Relaxed structures from a DFT study of F on S's site at the I2 stacking fault on (0001) in CdS (P63mc)

They can include metastable forms and reference structures, such as a clean host or a free molecule. Learned potentials proposed many of the starting structures, and made any amorphous part.

A guest at one site (Cd96FS95, charge +1), relaxed in r2SCAN:
192
Lattice="12.4917 -7.2121 0 0 14.4242 0 -2.082 -1.202 27.0713" pbc="T T T"
Cd 0.001 0 0.028
S 6.256 -3.612 2.538
S 10.41 -3.589 2.531
S 4.179 -0.008 2.531
S 8.328 0 2.538
S 2.083 3.623 2.531
S 6.237 3.601 2.538
S 10.396 3.597 2.532
S 0 7.223 2.538
S 4.164 7.212 2.538
S 8.313 7.204 2.532
S 2.097 10.809 2.531
S 0 0 2.611
Cd 10.366 -5.984 3.326
Cd 2.127 1.228 3.326
Cd 0 11.969 3.326
Cd 4.176 -2.41 3.352
Cd 8.325 -2.397 3.368
Cd 6.253 1.201 3.368
Cd 10.406 1.196 3.369
Cd 0.001 4.821 3.352
Cd 4.167 4.815 3.368
Cd 8.317 4.801 3.352
Cd 2.087 8.408 3.368
Cd 6.239 8.413 3.369
S 10.367 -5.985 5.918
S 4.183 -2.415 5.909
S 8.335 -2.402 5.926
S 2.126 1.227 5.918
S 6.244 1.195 5.926
S 10.405 1.207 5.926
S 0 4.83 5.909
S 4.157 4.81 5.926
S 8.309 4.797 5.909
S 2.087 8.419 5.926
S 6.248 8.407 5.926
S 0 11.97 5.918
Cd 0 0 6.164
Cd 6.263 -3.616 6.757
Cd 10.425 -3.569 6.757
Cd 4.189 -0.032 6.757
Cd 8.328 0 6.764
Cd 2.067 3.643 6.757
Cd 6.229 3.596 6.757
Cd 10.37 3.6 6.756
Cd 0 7.231 6.757
Cd 4.164 7.212 6.764
Cd 8.303 7.18 6.756
Cd 2.122 10.812 6.757
S 10.466 -3.667 9.303
S 6.27 -3.619 9.306
S 4.083 -0.018 9.303
S 8.328 0 9.314
S 2.026 3.545 9.303
S 6.223 3.593 9.305
S 10.435 3.685 9.303
S 0 7.239 9.306
S 4.164 7.212 9.314
S 8.409 7.194 9.303
S 2.058 10.897 9.303
F 0.001 0 9.744
Cd 8.369 -2.424 10.132
Cd 6.208 1.177 10.132
Cd 10.408 1.248 10.132
Cd 4.124 4.787 10.132
Cd 6.284 8.389 10.132
Cd 2.085 8.46 10.132
Cd 10.466 -6.042 10.182
Cd 4.197 -2.423 10.159
Cd 2.027 1.17 10.182
Cd 0 4.846 10.159
Cd 8.296 4.789 10.159
Cd 0 12.085 10.182
S 10.445 -6.03 12.693
S 4.176 -2.41 12.695
S 8.347 -2.411 12.675
S 2.048 1.182 12.694
S 6.231 1.19 12.675
S 10.407 1.221 12.675
S 0 4.821 12.695
S 4.146 4.801 12.675
S 8.317 4.802 12.694
S 2.085 8.434 12.675
S 6.261 8.402 12.675
S 0 12.06 12.693
Cd 8.341 -4.815 13.518
Cd 6.265 -1.211 13.532
Cd 10.409 -1.181 13.532
Cd 4.152 2.397 13.519
Cd 8.311 2.393 13.531
Cd 2.083 6.031 13.532
Cd 6.228 6.001 13.531
Cd 0 9.631 13.518
Cd 4.182 9.605 13.532
Cd 2.105 -1.215 13.565
Cd 0 2.431 13.565
Cd 10.387 5.997 13.565
S 8.336 -4.813 16.061
S 2.085 -1.204 16.094
S 6.251 -1.205 16.073
S 10.41 -1.197 16.073
S 0 2.407 16.094
S 4.158 2.4 16.062
S 8.323 2.402 16.072
S 2.082 6.016 16.073
S 6.242 6.007 16.072
S 10.407 6.008 16.094
S 0 9.625 16.061
S 4.169 9.614 16.073
Cd 6.254 -3.611 16.914
Cd 10.404 -3.599 16.924
Cd 0 0 16.929
Cd 4.173 0.001 16.922
Cd 8.328 0.001 16.923
Cd 2.087 3.614 16.922
Cd 6.24 3.603 16.916
Cd 10.406 3.597 16.924
Cd 0 7.221 16.914
Cd 4.165 7.212 16.923
Cd 8.319 7.213 16.924
Cd 2.085 10.809 16.924
S 6.25 -3.608 19.458
S 10.408 -3.606 19.467
S -0.001 -0.001 19.471
S 4.165 0 19.465
S 8.328 0.002 19.466
S 2.082 3.607 19.465
S 6.246 3.606 19.461
S 10.409 3.605 19.466
S 0 7.217 19.458
S 4.166 7.211 19.466
S 8.327 7.212 19.466
S 2.081 10.817 19.467
Cd 8.328 -4.81 20.306
Cd 2.082 -1.203 20.302
Cd 6.247 -1.205 20.294
Cd 10.412 -1.2 20.295
Cd 0 2.404 20.302
Cd 4.165 2.404 20.298
Cd 8.327 2.406 20.303
Cd 2.08 6.013 20.294
Cd 6.247 6.008 20.303
Cd 10.408 6.009 20.303
Cd -0.001 9.617 20.306
Cd 4.167 9.617 20.295
S 6.246 -1.203 22.843
S 10.411 -1.202 22.843
S 4.164 2.404 22.845
S 2.082 6.011 22.843
S 4.165 9.617 22.843
S 8.328 -4.813 22.855
S 2.079 -1.2 22.852
S 0 2.4 22.852
S 8.331 2.407 22.853
S 6.25 6.011 22.853
S 10.41 6.01 22.853
S -0.004 9.619 22.855
Cd 6.246 -3.606 23.673
Cd 10.411 -3.604 23.673
Cd -0.004 -0.002 23.689
Cd 4.165 0 23.671
Cd 8.328 -0.001 23.67
Cd 2.083 3.607 23.671
Cd 6.245 3.605 23.675
Cd 10.409 3.611 23.692
Cd 0 7.211 23.673
Cd 4.163 7.212 23.67
Cd 8.332 7.209 23.692
Cd 2.084 10.818 23.673
S 6.244 -3.604 26.226
S 10.41 -3.602 26.227
S -0.007 -0.004 26.248
S 4.167 0.001 26.224
S 8.328 -0.003 26.224
S 2.084 3.608 26.224
S 6.243 3.604 26.228
S 10.41 3.614 26.25
S 0.001 7.209 26.226
S 4.162 7.213 26.224
S 8.335 7.208 26.25
S 2.086 10.816 26.227
Cd 8.327 -4.802 27.043
Cd 2.089 -1.204 27.042
Cd 0.002 2.41 27.042
Cd 8.323 2.399 27.043
Cd 6.239 6.009 27.043
Cd 0.005 9.612 27.043
Cd 6.246 -1.202 27.052
Cd 10.41 -1.198 27.052
Cd 4.161 2.402 27.052
Cd 2.083 6.01 27.052
Cd 4.167 9.614 27.052

A guest at one site (Cd96FS95, charge +1), relaxed in r2SCAN:
192
Lattice="12.4917 -7.2121 0 0 14.4242 0 -2.082 -1.202 27.0713" pbc="T T T"
Cd 10.41 -3.612 0.004
Cd -0.001 -0.001 0.019
Cd 4.153 0.003 0.018
Cd 2.08 3.595 0.018
Cd 10.412 3.606 -0.002
Cd 8.329 7.213 -0.002
Cd 2.077 10.821 0.004
S 6.241 -3.608 2.54
S 8.318 -0.006 2.54
S 6.235 3.599 2.536
S -0.004 7.208 2.54
S 4.154 7.206 2.54
S 10.406 -3.622 2.564
S -0.01 -0.006 2.583
S 4.137 0.008 2.58
S 2.076 3.578 2.58
S 10.412 3.606 2.557
S 8.329 7.214 2.557
S 2.066 10.823 2.564
Cd 8.315 4.8 3.347
Cd 10.404 -6.019 3.409
Cd 4.163 -2.409 3.361
Cd 8.323 -2.408 3.362
Cd 2.055 1.186 3.447
Cd 6.241 1.199 3.363
Cd 10.402 1.194 3.355
Cd -0.005 4.809 3.361
Cd 4.16 4.805 3.363
Cd 2.076 8.411 3.362
Cd 6.235 8.411 3.354
Cd -0.01 12.019 3.409
S 4.17 -2.41 5.922
S 8.324 -2.411 5.921
S 6.238 1.198 5.924
S 10.399 1.186 5.912
S -0.002 4.816 5.922
S 4.157 4.803 5.924
S 8.303 4.794 5.905
S 2.074 8.414 5.921
S 6.227 8.413 5.912
S 10.39 -6.017 5.989
S 2.016 1.164 6.039
S -0.016 12.006 5.989
Cd 10.41 -3.583 6.743
Cd 4.166 -0.01 6.725
Cd 8.319 -0.01 6.744
Cd 2.075 3.613 6.725
Cd 10.364 3.578 6.73
Cd 4.151 7.209 6.744
Cd 8.281 7.187 6.73
Cd 2.102 10.806 6.743
Cd 6.248 -3.616 6.751
Cd -0.076 -0.044 6.798
Cd 6.232 3.598 6.757
Cd -0.007 7.219 6.751
F -0.388 -0.224 9.15
S 10.476 -3.674 9.297
S 6.273 -3.606 9.304
S 4.206 -0.034 9.293
S 8.373 -0.031 9.299
S 6.208 3.584 9.312
S 10.371 3.628 9.283
S 2.073 3.659 9.293
S 0.014 7.235 9.304
S 8.327 7.168 9.283
S 4.16 7.267 9.299
S 2.056 10.91 9.297
Cd 10.4 -6.08 10.075
Cd 8.381 -2.443 10.136
Cd 6.315 1.175 10.144
Cd 10.425 1.221 10.144
Cd 4.176 4.882 10.144
Cd 6.27 8.418 10.144
Cd 2.074 8.48 10.136
Cd -0.065 12.046 10.076
Cd 4.192 -2.439 10.174
Cd -0.016 4.85 10.174
Cd 8.279 4.78 10.164
Cd 2.523 1.457 10.305
S 10.476 -6.035 12.607
S 0.012 12.09 12.607
S 4.2 -2.406 12.703
S 8.37 -2.408 12.679
S 2.093 1.208 12.723
S 6.254 1.2 12.688
S 10.426 1.234 12.685
S 0.016 4.84 12.703
S 4.166 4.816 12.688
S 8.33 4.809 12.699
S 6.281 8.412 12.685
S 2.1 8.452 12.679
Cd 8.385 -4.822 13.498
Cd 2.114 -1.227 13.534
Cd 6.292 -1.206 13.54
Cd 10.422 -1.166 13.546
Cd -0.005 2.444 13.534
Cd 8.334 2.406 13.548
Cd 6.251 6.014 13.548
Cd 10.411 6.011 13.538
Cd 2.101 6.052 13.54
Cd 4.201 9.609 13.546
Cd 0.016 9.673 13.498
Cd 4.204 2.427 13.58
S 8.361 -4.809 16.043
S 0.016 9.645 16.043
S 2.094 -1.196 16.067
S 6.267 -1.201 16.079
S 10.424 -1.186 16.083
S 0.012 2.411 16.067
S 4.176 2.411 16.103
S 8.338 2.41 16.086
S 2.094 6.028 16.079
S 6.256 6.016 16.086
S 10.424 6.018 16.069
S 4.185 9.62 16.083
Cd 6.28 -3.611 16.914
Cd 10.423 -3.593 16.923
Cd 0.013 0.008 16.922
Cd 4.182 -0.006 16.927
Cd 8.341 0.008 16.939
Cd 2.086 3.624 16.927
Cd 6.264 3.616 16.943
Cd 10.424 3.613 16.923
Cd 0.013 7.244 16.914
Cd 4.177 7.219 16.939
Cd 8.341 7.221 16.923
Cd 2.1 10.823 16.923
S 6.261 -3.605 19.46
S 10.419 -3.6 19.464
S 0.009 0.005 19.463
S 4.172 0.002 19.469
S 8.337 0.005 19.479
S 2.088 3.612 19.469
S 6.255 3.611 19.482
S 10.421 3.612 19.465
S 0.009 7.225 19.46
S 4.173 7.217 19.479
S 8.338 7.218 19.465
S 2.092 10.823 19.464
Cd 8.34 -4.804 20.311
Cd 2.089 -1.198 20.308
Cd 6.254 -1.203 20.308
Cd 10.424 -1.196 20.307
Cd 0.007 2.408 20.308
Cd 4.169 2.407 20.311
Cd 8.341 2.411 20.313
Cd 2.085 6.017 20.308
Cd 6.258 6.018 20.313
Cd 10.419 6.016 20.307
Cd 0.01 9.625 20.311
Cd 4.176 9.625 20.307
S 8.335 -4.808 22.858
S 2.081 -1.2 22.855
S 6.248 -1.201 22.856
S 10.415 -1.203 22.856
S 0.002 2.402 22.855
S 4.166 2.405 22.859
S 8.334 2.408 22.86
S 2.084 6.011 22.856
S 6.253 6.014 22.86
S 10.414 6.013 22.854
S 0.004 9.622 22.858
S 4.166 9.622 22.856
Cd 6.252 -3.606 23.687
Cd 10.416 -3.606 23.696
Cd 0.002 0.001 23.696
Cd 4.164 -0.001 23.688
Cd 8.332 0.001 23.683
Cd 2.081 3.606 23.688
Cd 6.25 3.608 23.689
Cd 10.415 3.612 23.694
Cd 0.003 7.217 23.687
Cd 4.167 7.215 23.683
Cd 8.335 7.213 23.694
Cd 2.085 10.823 23.696
S 6.25 -3.611 26.239
S 10.412 -3.613 26.25
S -0.007 -0.004 26.249
S 4.153 -0.008 26.242
S 8.325 0.002 26.237
S 2.07 3.6 26.242
S 6.246 3.606 26.243
S 10.409 3.611 26.247
S -0.002 7.218 26.239
S 4.164 7.209 26.237
S 8.332 7.208 26.247
S 2.077 10.823 26.25
Cd 6.243 -1.204 27.055
Cd 10.408 -1.203 27.055
Cd 4.159 2.401 27.051
Cd 2.079 6.008 27.055
Cd 4.162 9.615 27.055

A guest at one site (Cd96FS95, charge +1), relaxed in r2SCAN:
192
Lattice="12.4917 -7.2121 0 0 14.4242 0 -2.082 -1.202 27.0713" pbc="T T T"
Cd 10.419 -3.621 0.018
Cd 0.008 -0.005 0.018
Cd 4.168 -0.002 0.001
Cd 2.089 3.596 0.004
Cd 10.422 3.605 0.005
Cd 8.345 7.212 0.018
Cd 2.086 10.816 0
S 6.264 -3.616 2.536
S 8.345 -0.009 2.54
S 6.258 3.601 2.54
S 0.011 7.205 2.539
S 4.181 7.203 2.541
S 10.423 -3.637 2.58
S 0.017 -0.01 2.582
S 4.17 -0.002 2.56
S 2.093 3.586 2.564
S 10.433 3.607 2.564
S 8.362 7.217 2.58
S 2.086 10.814 2.559
Cd 4.184 -2.416 3.348
Cd 10.444 -6.029 3.447
Cd 8.339 -2.41 3.363
Cd 2.094 1.19 3.409
Cd 6.264 1.196 3.354
Cd 10.423 1.196 3.362
Cd 0.012 4.806 3.361
Cd 4.176 4.8 3.362
Cd 8.336 4.799 3.361
Cd 2.096 8.402 3.354
Cd 6.257 8.408 3.363
Cd 0.017 12.016 3.409
S 4.196 -2.422 5.906
S 8.342 -2.413 5.924
S 6.272 1.197 5.912
S 10.425 1.198 5.921
S 0.009 4.812 5.922
S 4.175 4.797 5.921
S 8.329 4.798 5.922
S 2.099 8.395 5.912
S 6.261 8.407 5.924
S 10.482 -6.052 6.039
S 2.109 1.191 5.989
S 0.023 12.003 5.989
Cd 10.424 -3.603 6.725
Cd 4.218 -0.029 6.73
Cd 8.347 -0.007 6.745
Cd 2.089 3.625 6.743
Cd 10.397 3.591 6.743
Cd 4.179 7.199 6.745
Cd 8.333 7.199 6.725
Cd 2.134 10.786 6.731
Cd 6.267 -3.617 6.758
Cd 0.082 -0.047 6.799
Cd 6.25 3.593 6.751
Cd 0.014 7.215 6.751
F 0.393 -0.227 9.151
S 6.29 -3.631 9.312
S 10.426 -3.556 9.293
S 4.171 -0.047 9.284
S 8.339 0.051 9.299
S 2.022 3.534 9.297
S 6.226 3.603 9.304
S 10.442 3.694 9.297
S -0.007 7.231 9.304
S 4.126 7.178 9.299
S 8.293 7.174 9.293
S 2.127 10.836 9.284
Cd 8.323 -2.334 10.144
Cd 2.099 1.129 10.076
Cd 6.229 1.202 10.144
Cd 10.424 1.264 10.136
Cd 4.118 4.765 10.136
Cd 2.074 8.429 10.144
Cd 6.184 8.384 10.144
Cd 0.072 12.043 10.076
Cd 4.22 -2.436 10.164
Cd 0.023 4.846 10.175
Cd 8.306 4.769 10.174
Cd 9.977 -5.76 10.304
S 2.022 1.173 12.608
S -0.004 12.087 12.607
S 10.405 -6.007 12.723
S 4.168 -2.406 12.699
S 8.332 -2.399 12.688
S 6.217 1.197 12.685
S 10.398 1.237 12.679
S -0.01 4.837 12.704
S 4.128 4.801 12.679
S 8.298 4.803 12.703
S 2.072 8.442 12.685
S 6.244 8.409 12.688
Cd 2.088 -1.205 13.54
Cd 6.247 -1.201 13.549
Cd 10.397 -1.164 13.54
Cd 0.012 2.441 13.535
Cd 4.113 2.386 13.498
Cd 8.297 2.393 13.546
Cd 2.076 6.042 13.547
Cd 6.206 6.003 13.539
Cd 10.384 5.982 13.534
Cd 4.164 9.615 13.548
Cd -0.009 9.669 13.498
Cd 8.295 -4.788 13.58
S 4.136 2.399 16.044
S -0.009 9.642 16.044
S 8.322 -4.804 16.103
S 2.074 -1.197 16.07
S 6.241 -1.199 16.087
S 10.404 -1.187 16.079
S -0.005 2.408 16.068
S 8.313 2.405 16.083
S 2.074 6.023 16.084
S 6.23 6.008 16.078
S 10.404 6.013 16.067
S 4.16 9.619 16.086
Cd 6.234 -3.599 16.943
Cd 10.412 -3.591 16.926
Cd -0.007 0.004 16.923
Cd 4.157 0.006 16.925
Cd 8.321 0.003 16.939
Cd 2.074 3.615 16.925
Cd 6.217 3.598 16.912
Cd 10.398 3.608 16.923
Cd -0.007 7.241 16.914
Cd 4.157 7.217 16.939
Cd 8.316 7.203 16.925
Cd 2.074 10.821 16.924
S 6.242 -3.605 19.482
S 10.409 -3.602 19.468
S -0.004 0.002 19.464
S 4.159 0.003 19.467
S 8.325 0.002 19.479
S 2.078 3.608 19.467
S 6.236 3.605 19.458
S 10.406 3.608 19.464
S -0.004 7.221 19.46
S 4.162 7.214 19.478
S 8.325 7.21 19.467
S 2.078 10.82 19.466
Cd 8.329 -4.809 20.308
Cd 2.078 -1.2 20.307
Cd 6.24 -1.198 20.314
Cd 10.412 -1.198 20.31
Cd -0.003 2.405 20.309
Cd 4.159 2.406 20.314
Cd 8.32 2.411 20.305
Cd 2.074 6.014 20.305
Cd 6.244 6.006 20.308
Cd 10.407 6.011 20.308
Cd -0.005 9.621 20.311
Cd 4.157 9.619 20.317
S 8.333 -4.813 22.856
S 2.082 -1.203 22.854
S 6.248 -1.204 22.861
S 10.414 -1.206 22.858
S 0.001 2.401 22.856
S 4.168 2.405 22.86
S 8.33 2.407 22.854
S 2.084 6.009 22.854
S 6.252 6.007 22.855
S 10.412 6.009 22.855
S 0 9.617 22.857
S 4.165 9.615 22.864
Cd 6.253 -3.61 23.689
Cd 10.412 -3.611 23.695
Cd 0.001 -0.002 23.693
Cd 4.164 -0.002 23.688
Cd 8.332 0.003 23.683
Cd 2.082 3.604 23.686
Cd 6.251 3.607 23.698
Cd 10.411 3.607 23.692
Cd 0.003 7.213 23.687
Cd 4.17 7.207 23.687
Cd 8.332 7.209 23.695
Cd 2.082 10.819 23.692
S 6.264 -3.616 26.242
S 10.414 -3.617 26.249
S 0.003 -0.007 26.246
S 4.169 -0.007 26.24
S 8.336 0.003 26.237
S 2.084 3.598 26.238
S 10.417 3.608 26.246
S 0.01 7.211 26.239
S 4.181 7.201 26.241
S 8.341 7.204 26.248
S 2.088 10.815 26.245
S 6.258 3.608 26.251
Cd 6.257 -1.208 27.054
Cd 4.171 2.4 27.055
Cd -2.075 6.006 27.054
Cd 2.092 6.005 27.056
Cd 4.175 9.609 27.051

A guest at one site (Cd96FS95, charge +1), relaxed in r2SCAN:
192
Lattice="12.4917 -7.2121 0 0 14.4242 0 -2.082 -1.202 27.0713" pbc="T T T"
Cd 8.327 0.001 -0.002
Cd 4.164 7.213 -0.002
S 10.466 -3.669 2.537
S 6.269 -3.619 2.536
S 4.081 -0.016 2.537
S 8.328 0.001 2.549
S 2.026 3.544 2.537
S 6.222 3.594 2.536
S 10.436 3.687 2.537
S 0 7.24 2.536
S 4.164 7.213 2.549
S 8.411 7.196 2.537
S 2.055 10.9 2.537
F 0 0.001 3.009
Cd 10.464 -6.04 3.427
Cd 4.197 -2.422 3.391
Cd 8.369 -2.425 3.366
Cd 2.028 1.172 3.428
Cd 6.206 1.179 3.365
Cd 10.409 1.249 3.366
Cd 0 4.847 3.391
Cd 4.123 4.787 3.365
Cd 8.295 4.79 3.391
Cd 6.285 8.391 3.366
Cd 2.083 8.462 3.366
Cd 0 12.084 3.427
S 10.435 -6.024 5.938
S 4.172 -2.408 5.925
S 8.339 -2.409 5.908
S 2.057 1.188 5.938
S 6.236 1.196 5.907
S 10.409 1.216 5.908
S 0 4.818 5.925
S 4.153 4.804 5.907
S 8.32 4.804 5.925
S 2.083 8.428 5.908
S 6.257 8.408 5.908
S 0 12.05 5.938
Cd 8.328 0.001 6.746
Cd 4.164 7.213 6.746
Cd 6.259 -3.613 6.76
Cd 10.415 -3.601 6.769
Cd 0 0.001 6.846
Cd 4.166 -0.005 6.769
Cd 2.077 3.612 6.769
Cd 6.233 3.599 6.759
Cd 10.403 3.609 6.77
Cd 0 7.229 6.76
Cd 8.326 7.206 6.77
Cd 2.088 10.821 6.769
S 6.246 -3.606 9.3
S 10.41 -3.609 9.307
S 4.162 0.003 9.307
S 8.328 0 9.29
S 2.083 3.605 9.307
S 6.246 3.607 9.3
S 10.412 3.608 9.308
S -0.001 7.214 9.3
S 4.163 7.214 9.29
S 8.33 7.214 9.308
S 2.079 10.821 9.307
S 0 0.001 9.363
Cd 4.165 -2.403 10.143
Cd 8.326 -2.401 10.141
Cd 6.251 1.203 10.141
Cd 10.407 1.2 10.141
Cd 0 4.81 10.143
Cd 4.166 4.813 10.141
Cd 8.326 4.808 10.146
Cd 2.083 8.413 10.141
Cd 6.242 8.414 10.141
Cd 10.398 -6.003 10.17
Cd 2.093 1.209 10.168
Cd 0 12.008 10.17
S 10.406 -6.008 12.711
S 4.161 -2.401 12.688
S 8.326 -2.405 12.686
S 2.086 1.205 12.708
S 6.25 1.205 12.686
S 10.409 1.201 12.686
S 0 4.806 12.688
S 4.168 4.812 12.686
S 8.328 4.809 12.691
S 2.079 8.415 12.686
S 6.244 8.416 12.686
S -0.001 12.017 12.71
Cd 8.32 -4.805 13.536
Cd 2.083 -1.201 13.538
Cd 6.245 -1.2 13.521
Cd 10.409 -1.204 13.522
Cd 0 2.406 13.538
Cd 4.173 2.41 13.527
Cd 8.331 2.406 13.53
Cd 2.083 6.01 13.521
Cd 6.248 6.014 13.53
Cd 10.407 6.009 13.539
Cd -0.002 9.609 13.536
Cd 4.161 9.617 13.522
S 8.324 -4.81 16.085
S 2.078 -1.199 16.088
S 6.245 -1.2 16.071
S 10.409 -1.202 16.071
S 0 2.401 16.088
S 4.167 2.407 16.076
S 8.332 2.407 16.081
S 2.082 6.01 16.071
S 6.25 6.014 16.081
S 10.408 6.01 16.089
S -0.004 9.616 16.085
S 4.162 9.617 16.071
Cd 6.241 -3.603 16.905
Cd 10.408 -3.604 16.907
Cd -0.004 -0.001 16.927
Cd 4.166 0.003 16.905
Cd 8.327 0 16.903
Cd 2.084 3.608 16.905
Cd 6.247 3.608 16.908
Cd 10.41 3.61 16.926
Cd 0 7.208 16.905
Cd 4.162 7.214 16.903
Cd 8.33 7.212 16.926
Cd 2.082 10.817 16.908
S 6.242 -3.603 19.458
S 10.409 -3.601 19.461
S -0.008 -0.003 19.485
S 4.167 0.002 19.459
S 8.327 -0.002 19.457
S 2.084 3.609 19.459
S 6.243 3.605 19.461
S 10.409 3.615 19.484
S 0 7.209 19.458
S 4.161 7.214 19.457
S 8.334 7.209 19.484
S 2.085 10.816 19.461
Cd 8.325 -4.8 20.275
Cd 2.089 -1.203 20.275
Cd 6.246 -1.201 20.286
Cd 10.409 -1.198 20.286
Cd 0.002 2.412 20.275
Cd 4.161 2.404 20.286
Cd 8.323 2.399 20.276
Cd 2.082 6.011 20.286
Cd 6.238 6.01 20.276
Cd 10.409 6.011 20.333
Cd 0.005 9.611 20.275
Cd 4.166 9.615 20.286
S 8.327 -4.789 22.835
S 2.097 -1.209 22.835
S 6.246 -1.201 22.842
S 10.409 -1.19 22.843
S 0 2.423 22.835
S 4.154 2.4 22.843
S 8.312 2.395 22.836
S 2.082 6.011 22.842
S 6.23 6.003 22.836
S 0.015 9.607 22.835
S 4.173 9.611 22.843
S 10.409 6.011 22.917
Cd 0.046 0.028 23.627
Cd 10.41 3.554 23.628
Cd 8.282 7.24 23.628
Cd 6.243 -3.598 23.673
Cd 10.409 -3.592 23.657
Cd 4.171 0 23.673
Cd 8.323 -0.005 23.674
Cd 2.084 3.614 23.673
Cd 6.234 3.601 23.658
Cd 0.004 7.207 23.673
Cd 4.156 7.212 23.674
Cd 2.093 10.813 23.657
S 6.253 -3.603 26.231
S 10.41 -3.584 26.215
S 0.044 0.026 26.22
S 4.162 -0.007 26.231
S 8.322 0.007 26.231
S 2.074 3.609 26.231
S 6.227 3.596 26.215
S 10.41 3.556 26.22
S 0.006 7.219 26.231
S 4.166 7.205 26.231
S 8.284 7.238 26.22
S 2.1 10.809 26.215
Cd 10.41 6.011 26.455
Cd 4.181 -4.817 27.059
Cd 8.343 -4.771 27.062
Cd 2.105 -1.232 27.062
Cd -0.015 2.441 27.062
Cd 4.147 2.395 27.059
Cd 8.289 2.4 27.062
Cd -2.082 6.03 27.059
Cd 6.222 5.98 27.062
Cd 0.038 9.612 27.062
